Relaxed structures from a DFT study of the (21-34) twin boundary in WC-type TaN

They can include metastable forms and reference structures, such as a clean host or a free molecule. Learned potentials proposed many of the starting structures, and made any amorphous part.

One form of the boundary (44 N and 44 Ta atoms), relaxed in r2SCAN:
88
Lattice="5.8473 0 0 -1.4232 6.3866 0 0 0 26.6007" pbc="T T T"
Ta 4.732 4.627 0.066
N 2.542 4.791 0.446
Ta 2.501 0.092 0.65
N 0.329 0.256 1.03
Ta 4.722 1.923 1.219
N 2.541 2.099 1.609
Ta 1.119 3.769 1.813
N 4.784 3.92 2.192
Ta 3.32 5.607 2.353
N 1.109 5.775 2.721
Ta 1.048 1.125 3.003
N 4.717 1.184 3.223
Ta 3.391 2.894 3.588
N 1.268 3.123 3.875
Ta -0.248 4.702 4.163
N 3.394 4.928 4.411
Ta 3.263 0.219 4.577
N 1.227 0.313 4.953
N 3.42 2.084 5.646
Ta 1.944 3.882 5.828
Ta 4.008 6.305 6.041
Ta 4.946 2.943 6.908
N 3.553 4.515 7.047
N 1.261 2.683 7.424
Ta 2.696 1.037 7.456
N 4.906 0.849 7.926
Ta -0.873 5.515 8.289
N 1.267 5.431 8.651
Ta 2.68 3.729 8.761
N 4.923 3.521 9.148
Ta 0.501 1.869 9.282
N 2.682 1.709 9.683
Ta 4.106 0.047 9.889
N -0.957 6.27 10.317
Ta 0.506 4.584 10.508
N 2.682 4.421 10.865
Ta 4.129 2.736 11.05
N 0.467 2.567 11.433
Ta 1.913 0.904 11.638
N 4.098 0.733 12.013
Ta 4.124 5.442 12.216
N 0.467 5.28 12.605
Ta 1.914 3.596 12.795
N 4.095 3.434 13.168
Ta -0.308 1.759 13.367
N 1.882 1.595 13.746
Ta 1.923 6.294 13.95
N 4.096 6.131 14.331
Ta -0.298 4.463 14.519
N 1.883 4.288 14.909
Ta 3.306 2.618 15.113
N -0.36 2.466 15.492
Ta 1.104 0.78 15.654
N 3.316 0.612 16.021
Ta 3.376 5.262 16.303
N -0.293 5.203 16.523
Ta 1.033 3.492 16.888
N 3.156 3.263 17.176
Ta 4.672 1.685 17.463
N 1.03 1.459 17.711
Ta 1.161 6.168 17.878
N 3.197 6.073 18.254
N 1.004 4.303 18.947
Ta 2.48 2.504 19.128
Ta 0.416 0.082 19.342
Ta -0.522 3.443 20.209
N 0.871 1.871 20.347
N 3.163 3.704 20.725
Ta 1.729 5.35 20.756
N -0.482 5.538 21.226
Ta 5.297 0.872 21.59
N 3.157 0.956 21.951
Ta 1.744 2.657 22.061
N -0.499 2.865 22.448
Ta 3.923 4.517 22.582
N 1.742 4.678 22.984
Ta 0.318 6.34 23.189
N 5.381 0.116 23.617
Ta 3.918 1.803 23.809
N 1.742 1.965 24.165
Ta 0.295 3.651 24.351
N 3.957 3.82 24.733
Ta 2.511 5.483 24.939
N 0.326 5.654 25.313
Ta 0.3 0.945 25.516
N 3.957 1.106 25.906
Ta 2.51 2.791 26.096
N 0.329 2.953 26.468

One form of the boundary (42 N and 42 Ta atoms), relaxed in r2SCAN:
84
Lattice="5.8473 0 0 -1.4232 6.3866 0 0 0 25.9607" pbc="T T T"
N 0.817 3.521 0.237
Ta -0.633 5.192 0.424
N 3.031 5.353 0.808
Ta 2.994 0.656 0.992
N 0.815 0.822 1.386
Ta 5.202 2.496 1.579
N 3.038 2.661 1.968
Ta 1.596 4.332 2.152
N -0.574 4.507 2.578
Ta 3.807 6.183 2.713
N 1.613 6.332 3.078
Ta 1.569 1.63 3.31
N 5.226 1.757 3.579
Ta 3.862 3.461 4.003
N 1.713 3.652 4.11
Ta 0.183 5.297 4.547
N 3.873 5.542 4.715
Ta 3.821 0.753 4.98
N 1.744 0.859 5.344
N -0.454 3.826 5.863
Ta 1.624 2.817 5.972
Ta 3.795 5.403 6.731
Ta 4.531 2.468 7.103
Ta 2.328 0.321 7.503
N 0.81 1.985 7.642
N 4.403 0.269 8.144
N 1.009 4.83 8.652
Ta 2.239 3.097 8.77
N 4.423 2.844 9.216
Ta 0.016 1.222 9.374
N 2.222 1.096 9.739
Ta 2.253 5.852 9.969
Ta -0.024 4.037 10.42
N 4.408 5.703 10.435
N 2.198 3.847 10.895
Ta 3.646 2.16 11.09
N -0.017 2.01 11.47
Ta 1.425 0.316 11.678
N 3.617 0.161 12.073
Ta 3.651 4.872 12.255
N -0.023 4.699 12.62
Ta 1.416 3.036 12.806
N 3.607 2.866 13.217
Ta 5.057 1.195 13.405
N 1.393 1.033 13.788
Ta 1.43 5.73 13.972
N 3.61 5.565 14.367
Ta -0.778 3.891 14.56
N 1.386 3.726 14.948
Ta 2.828 2.055 15.132
N 4.998 1.88 15.559
Ta 0.618 0.204 15.693
N 2.811 0.055 16.059
Ta 2.855 4.757 16.291
N -0.802 4.629 16.56
Ta 0.562 2.926 16.984
N 2.711 2.734 17.09
Ta 4.241 1.09 17.527
N 0.552 0.845 17.695
Ta 0.603 5.634 17.961
N 2.68 5.528 18.325
N 4.878 2.561 18.844
Ta 2.8 3.569 18.953
Ta 0.629 0.983 19.711
Ta -0.106 3.918 20.083
Ta 2.096 6.065 20.484
N 3.615 4.401 20.622
N 0.022 6.118 21.124
N 3.415 1.557 21.633
Ta 2.185 3.289 21.751
N 0.001 3.543 22.196
Ta 4.408 5.164 22.355
N 2.202 5.291 22.719
Ta 2.171 0.535 22.949
N 0.016 0.683 23.415
Ta 4.448 2.35 23.4
N 2.227 2.54 23.876
Ta 0.778 4.227 24.07
N 4.441 4.376 24.45
Ta 2.999 6.07 24.658
N 0.807 6.226 25.053
Ta 0.774 1.515 25.236
N 4.447 1.688 25.6
Ta 3.008 3.351 25.786

One form of the boundary (90 N and 90 Ta atoms), relaxed in r2SCAN:
180
Lattice="5.8473 0 0 -2.8464 12.7732 0 0 0 27.1327" pbc="T T T"
Ta 4.695 4.622 0.006
Ta 3.276 10.994 0.048
N 2.516 4.788 0.383
N 1.09 11.158 0.427
Ta 2.476 0.064 0.601
Ta 1.048 6.473 0.611
N 0.285 0.23 0.979
N -1.124 6.631 0.996
Ta 4.681 1.914 1.171
Ta 3.272 8.298 1.204
N 2.521 2.079 1.537
N 1.091 8.474 1.594
Ta 1.09 3.759 1.714
Ta -0.333 10.14 1.803
N 4.735 3.916 2.127
N 3.326 10.295 2.187
Ta 3.287 5.608 2.324
Ta 1.853 11.974 2.345
N 1.1 5.771 2.695
N -0.329 12.14 2.691
Ta 1.019 1.054 2.861
Ta -0.389 7.507 2.996
N 4.67 1.185 3.191
N 3.278 7.575 3.215
Ta 3.3 2.909 3.533
Ta 1.924 9.282 3.591
N 1.214 3.014 3.654
N -0.194 9.498 3.887
Ta -0.282 4.715 4.004
Ta -1.719 11.067 4.167
N 3.482 4.943 4.361
N 1.932 11.302 4.446
Ta 3.243 0.151 4.602
Ta 1.853 6.672 4.62
N 1.1 0.264 4.838
N -0.219 6.618 4.953
Ta 1.298 2.161 5.542
N -0.023 3.733 5.711
N 1.959 8.499 5.726
N 3.386 1.916 5.847
Ta 0.518 10.256 5.91
Ta 4.011 6.219 6.124
Ta 2.513 12.697 6.178
Ta 1.272 4.787 6.79
Ta 3.562 9.352 7.032
N 3.498 4.532 7.223
N 2.152 10.894 7.188
Ta 4.882 2.834 7.269
Ta 1.335 7.504 7.644
N -0.135 9.127 7.6
N 1.322 2.691 7.698
Ta 2.73 0.981 7.795
N 3.532 7.263 8.07
N 4.939 0.815 8.199
Ta -0.895 5.545 8.492
Ta -2.275 11.939 8.471
N 1.309 5.424 8.841
Ta 1.293 10.152 8.938
N -0.129 11.831 8.899
Ta 2.729 3.722 9.024
N 3.523 9.941 9.335
N 4.922 3.525 9.396
Ta -0.891 8.288 9.46
Ta 0.528 1.871 9.568
N 1.295 8.124 9.875
N 2.706 1.715 9.954
Ta 4.144 0.049 10.142
Ta 2.723 6.463 10.105
N -0.926 6.295 10.535
N -2.353 12.657 10.543
Ta 0.528 4.593 10.736
Ta -0.892 10.982 10.716
N 2.709 4.439 11.114
N 1.291 10.815 11.077
Ta 2.738 9.14 11.246
Ta 4.158 2.748 11.31
N -0.924 8.964 11.634
N 0.494 2.586 11.688
Ta 0.522 7.303 11.842
Ta 1.941 0.914 11.883
N 2.705 7.135 12.227
N 4.13 0.747 12.257
Ta 4.155 5.457 12.446
Ta 2.734 11.839 12.438
N 0.495 5.296 12.835
N -0.927 11.676 12.827
Ta 1.944 3.613 13.04
Ta 0.519 9.995 12.996
N 4.124 3.453 13.418
N 2.705 9.83 13.372
Ta -0.275 1.779 13.615
Ta -1.694 8.151 13.572
N 0.485 7.985 13.949
N 1.911 1.615 13.993
Ta 1.953 6.301 14.177
Ta 0.525 12.71 14.167
N 2.716 12.543 14.546
N 4.125 6.142 14.562
Ta -1.68 10.86 14.737
Ta -0.271 4.475 14.771
N 0.48 10.694 15.104
N 1.909 4.299 15.16
Ta 1.91 9.014 15.28
Ta 3.334 2.633 15.369
N -1.734 8.857 15.693
N -0.325 2.479 15.753
Ta 1.148 0.8 15.911
Ta -0.286 7.165 15.89
N 3.329 0.633 16.258
N 1.901 7.002 16.262
Ta 1.982 11.719 16.427
Ta 3.39 5.267 16.563
N -0.277 5.199 16.781
N -1.669 11.588 16.757
Ta -0.299 9.864 17.099
Ta 1.077 3.491 17.157
N 1.787 9.76 17.221
N 3.195 3.275 17.454
Ta 3.283 8.058 17.57
Ta 4.72 1.707 17.733
N -0.481 7.83 17.928
N 1.068 1.471 18.012
Ta 1.148 6.102 18.187
Ta -0.242 12.622 18.168
N 1.901 12.509 18.404
N 3.22 6.155 18.519
Ta 1.703 10.612 19.108
N 1.042 4.274 19.292
N 3.024 9.04 19.278
N -0.385 10.857 19.414
Ta 2.483 2.518 19.476
Ta 0.488 0.076 19.744
Ta -1.01 6.555 19.69
Ta 1.729 7.987 20.357
Ta -0.561 3.421 20.598
N 0.849 1.879 20.754
N -0.497 8.241 20.789
Ta -1.881 9.939 20.835
N 3.136 3.647 21.166
Ta 1.666 5.269 21.21
N 1.679 10.082 21.264
Ta 0.271 11.793 21.361
N -0.531 5.51 21.636
N -1.938 11.958 21.765
Ta 5.276 0.834 22.037
Ta 3.896 7.228 22.058
N 1.692 7.35 22.407
N 3.13 0.942 22.465
Ta 1.708 2.621 22.505
Ta 0.272 9.051 22.59
N -0.522 2.832 22.902
Ta 3.892 4.485 23.027
N -1.921 9.248 22.963
Ta 2.473 10.902 23.134
N 1.706 4.649 23.441
N 0.295 11.058 23.52
Ta 0.278 6.31 23.672
Ta -1.143 12.724 23.709
N 5.354 0.116 24.109
N 3.927 6.478 24.101
Ta 3.893 1.791 24.282
Ta 2.473 8.18 24.302
N 1.71 1.958 24.643
N 0.292 8.334 24.681
Ta 0.263 3.633 24.813
Ta -1.157 10.025 24.876
N 3.925 3.809 25.2
N 2.507 10.188 25.254
Ta 2.479 5.471 25.408
Ta 1.06 11.859 25.449
N 0.296 5.639 25.793
N -1.129 12.026 25.823
Ta 0.267 0.934 26.005
Ta -1.154 7.317 26.012
N 3.928 1.097 26.393
N 2.506 7.477 26.401
Ta 2.482 2.778 26.562
Ta 1.057 9.16 26.607
N 0.296 2.943 26.939
N -1.123 9.321 26.985

One form of the boundary (42 N and 42 Ta atoms), relaxed in r2SCAN:
84
Lattice="5.8473 0 0 -1.4232 6.3866 0 0 0 25.8493" pbc="T T T"
Ta 3.918 5.86 0.127
N 1.741 6.023 0.514
Ta 1.718 1.31 0.696
N 5.367 1.471 1.073
Ta 3.914 3.155 1.269
N 1.749 3.325 1.642
Ta 0.284 5.002 1.84
N 3.944 5.171 2.245
Ta 3.923 0.452 2.477
N 1.783 0.606 2.829
Ta 0.316 2.296 2.948
N 3.976 2.436 3.39
Ta 2.486 4.156 3.588
N 0.304 4.26 3.819
Ta -1.112 5.979 4.177
N 2.562 6.1 4.552
N 0.416 1.654 4.874
Ta 2.57 1.433 4.952
Ta 4.805 3.381 5.234
N 2.708 3.39 5.501
Ta 2.885 5.099 6.482
Ta 0.126 1.337 6.761
N 2.098 1.309 7.208
Ta -0.179 4.276 7.767
N 4.365 5.926 7.829
N 2.09 4.124 8.231
Ta 3.483 2.403 8.323
N -0.139 2.272 8.797
Ta 1.361 0.614 9.069
N 3.498 0.521 9.504
Ta 3.475 5.201 9.57
N -0.149 5.017 9.984
Ta 1.302 3.349 10.118
N 3.484 3.185 10.515
Ta 4.923 1.516 10.732
N 1.269 1.349 11.135
Ta 1.304 6.058 11.332
N 3.482 5.892 11.696
Ta -0.918 4.214 11.88
N 1.266 4.044 12.263
Ta 2.714 2.378 12.459
N 4.903 2.209 12.843
Ta 0.506 0.527 13.052
N 2.683 0.364 13.439
Ta 2.706 5.077 13.62
N -0.943 4.916 13.997
Ta 0.51 3.231 14.194
N 2.675 3.062 14.566
Ta 4.14 1.385 14.765
N 0.48 1.215 15.169
Ta 0.501 5.935 15.402
N 2.641 5.781 15.754
Ta 4.108 4.091 15.873
N 0.448 3.95 16.315
Ta 1.938 2.23 16.513
N 4.12 2.127 16.744
Ta 5.536 0.408 17.102
N 1.863 0.287 17.477
N 4.008 4.733 17.799
Ta 1.854 4.954 17.877
Ta -0.381 3.006 18.159
N 1.716 2.997 18.425
Ta 1.539 1.288 19.406
Ta 4.298 5.049 19.686
N 2.326 5.077 20.132
Ta 4.603 2.11 20.692
N 0.059 0.461 20.754
N 2.334 2.262 21.156
Ta 0.941 3.984 21.248
N 4.563 4.114 21.722
Ta 3.063 5.773 21.993
N 0.926 5.866 22.429
Ta 0.95 1.185 22.495
N 4.573 1.37 22.909
Ta 3.122 3.038 23.043
N 0.941 3.202 23.44
Ta -0.499 4.871 23.656
N 3.155 5.037 24.059
Ta 3.12 0.328 24.257
N 0.943 0.494 24.62
Ta 5.342 2.173 24.804
N 3.159 2.342 25.187
Ta 1.71 4.009 25.384
N -0.479 4.178 25.767

The cleaved cell (44 N and 44 Ta atoms, net moment 2.5 μB), relaxed in r2SCAN:
88
Lattice="5.8473 0 0 -1.4232 6.3866 0 0 0 39.6009" pbc="T T F"
N 0.309 0.505 6.787
N 1.975 5.049 7.022
Ta 0.582 6.366 7.5
N 3.45 1.665 7.94
Ta 3.419 6.321 8.011
Ta 2.258 3.433 8.118
Ta 4.945 2.749 9.179
N 3.623 4.437 9.16
N 1.329 2.643 9.741
Ta 2.736 1.011 9.926
N 4.944 0.799 10.184
Ta -0.82 5.546 10.33
N 1.317 5.433 10.936
Ta 2.739 3.765 11.001
N 4.948 3.534 11.335
Ta 0.541 1.866 11.554
N 2.726 1.73 12.013
Ta 4.176 0.045 12.16
N -0.908 6.264 12.524
Ta 0.535 4.599 12.727
N 2.725 4.427 13.11
Ta 4.171 2.754 13.302
N 0.507 2.582 13.68
Ta 1.955 0.912 13.894
N 4.143 0.746 14.269
Ta 4.172 5.452 14.459
N 0.51 5.287 14.84
Ta 1.954 3.61 15.039
N 4.137 3.446 15.414
Ta -0.264 1.771 15.616
N 1.924 1.608 15.994
Ta 1.968 6.304 16.197
N 4.139 6.142 16.576
Ta -0.255 4.475 16.765
N 1.925 4.3 17.154
Ta 3.349 2.629 17.358
N -0.318 2.478 17.739
Ta 1.148 0.791 17.902
N 3.358 0.626 18.268
Ta 3.419 5.276 18.549
N -0.247 5.213 18.77
Ta 1.084 3.5 19.131
N 3.203 3.274 19.418
Ta 4.712 1.701 19.71
N 1.07 1.467 19.961
Ta 1.202 6.173 20.126
N 3.234 6.097 20.493
N 1.109 4.296 21.186
Ta 2.517 2.536 21.387
Ta 0.45 0.073 21.592
Ta -0.467 3.506 22.451
N 0.911 1.892 22.593
N 3.208 3.724 22.992
Ta 1.783 5.369 22.997
N -0.425 5.569 23.496
Ta 5.349 0.896 23.838
N 3.208 0.981 24.201
Ta 1.788 2.682 24.311
N -0.45 2.893 24.698
Ta 3.969 4.545 24.835
N 1.79 4.702 25.245
Ta 0.366 6.367 25.439
N 5.428 0.142 25.87
Ta 3.966 1.827 26.056
N 1.79 1.988 26.419
Ta 0.341 3.676 26.6
N 4.003 3.848 26.989
Ta 2.555 5.51 27.191
N 0.369 5.675 27.577
Ta 0.346 0.967 27.768
N 4.006 1.127 28.157
Ta 2.562 2.812 28.335
N 0.375 2.977 28.71
Ta 4.761 4.659 28.922
N 2.598 4.83 29.311
Ta 2.549 0.108 29.511
N 0.366 0.273 29.91
Ta 4.774 1.951 30.061
N 2.607 2.103 30.451
Ta 1.179 3.774 30.621
N 4.843 3.96 31.033
Ta 3.332 5.67 31.294
N 1.109 5.754 31.53
Ta 1.034 1.105 31.877
N 4.842 1.274 32.048
Ta 3.388 2.965 32.376
N 1.378 3.086 32.709
Ta -0.124 4.679 32.814

The cleaved cell (44 N and 44 Ta atoms, net moment 2.2 μB), relaxed in r2SCAN:
88
Lattice="5.8473 0 0 -1.4232 6.3866 0 0 0 39.6009" pbc="T T F"
N -1.095 6.11 6.507
Ta 0.354 5.471 7.507
N 3.639 1.862 7.668
Ta 4.796 0.048 7.765
Ta 2.333 3.362 7.871
Ta 5.054 2.91 8.882
N 3.575 4.528 8.865
N 1.335 2.623 9.416
Ta 2.716 0.983 9.528
N 4.93 0.845 9.9
Ta -0.903 5.569 10.098
N 1.281 5.442 10.613
Ta 2.714 3.772 10.704
N 4.933 3.559 11.051
Ta 0.534 1.887 11.251
N 2.71 1.741 11.674
Ta 4.14 0.069 11.85
N -0.931 6.296 12.248
Ta 0.514 4.618 12.427
N 2.699 4.452 12.81
Ta 4.15 2.773 12.995
N 0.486 2.603 13.381
Ta 1.936 0.934 13.589
N 4.121 0.769 13.963
Ta 4.149 5.475 14.158
N 0.488 5.311 14.541
Ta 1.934 3.631 14.736
N 4.115 3.468 15.11
Ta -0.286 1.793 15.312
N 1.903 1.63 15.691
Ta 1.946 6.328 15.895
N 4.118 6.164 16.274
Ta -0.276 4.497 16.463
N 1.904 4.322 16.852
Ta 3.327 2.651 17.055
N -0.339 2.5 17.436
Ta 1.126 0.814 17.599
N 3.336 0.648 17.966
Ta 3.397 5.299 18.246
N -0.269 5.235 18.468
Ta 1.063 3.523 18.827
N 3.18 3.295 19.115
Ta 4.689 1.723 19.407
N 1.047 1.49 19.658
Ta 1.18 6.196 19.823
N 3.212 6.12 20.19
N 1.081 4.319 20.885
Ta 2.493 2.556 21.085
Ta 0.428 0.096 21.29
Ta -0.492 3.526 22.151
N 0.886 1.913 22.291
N 3.183 3.745 22.689
Ta 1.757 5.39 22.698
N -0.451 5.589 23.193
Ta 5.323 0.915 23.536
N 3.183 1 23.898
Ta 1.763 2.701 24.009
N -0.475 2.913 24.395
Ta 3.944 4.564 24.533
N 1.765 4.723 24.941
Ta 0.342 6.386 25.138
N 5.404 0.162 25.566
Ta 3.941 1.848 25.754
N 1.765 2.01 26.116
Ta 0.316 3.697 26.299
N 3.978 3.867 26.684
Ta 2.533 5.529 26.89
N 0.344 5.696 27.27
Ta 0.319 0.988 27.467
N 3.982 1.149 27.852
Ta 2.536 2.832 28.034
N 0.345 3 28.408
Ta 4.739 4.679 28.622
N 2.574 4.853 29.011
Ta 2.531 0.128 29.206
N 0.335 0.294 29.6
Ta 4.744 1.972 29.766
N 2.575 2.123 30.134
Ta 1.153 3.801 30.312
N 4.821 3.993 30.711
Ta 3.317 5.684 31.015
N 1.11 5.782 31.193
Ta 1.007 1.126 31.543
N 4.823 1.299 31.781
Ta 3.319 2.983 32.091
N 1.282 3.069 32.354
Ta -0.133 4.8 32.566
N 3.878 4.531 33.094
